Relaxed surfaces of PdSeS (P212121)

Miller indices refer to the conventional cell with roughly a = 5.7 Å, b = 5.8 Å, c = 8.3 Å. A slab's termination, or an adsorbate's site, needn't be the most stable one. Unless it was free, the lattice is the bulk crystal's, which may come from another functional.

A (001) slab (8 Pd, 8 S and 8 Se atoms), relaxed in r2SCAN+rVV10:
24
Lattice="5.621 0 0 0 5.7301 0 0 0 27.1886" pbc="T T F"
Se 2.143 2.212 7.135
S 0.559 5.068 7.222
Pd 5.55 2.922 7.895
Pd 2.709 5.701 7.901
S 3.363 3.54 8.481
Se 4.955 0.66 8.57
S 2.287 0.657 11.044
Se 0.697 3.51 10.957
Pd 0.116 0.036 11.669
Pd 2.93 2.815 11.669
S 5.096 2.191 12.305
Se 3.508 5.069 12.393
Se 2.113 2.204 14.796
S 0.525 5.056 14.884
Pd 5.505 2.901 15.519
Pd 2.691 5.68 15.52
S 3.334 3.522 16.145
Se 4.924 0.645 16.231
Se 0.666 3.525 18.619
S 2.258 0.675 18.708
Pd 0.071 0.057 19.293
Pd 2.912 2.835 19.287
S 5.062 2.203 19.967
Se 3.478 5.077 20.053
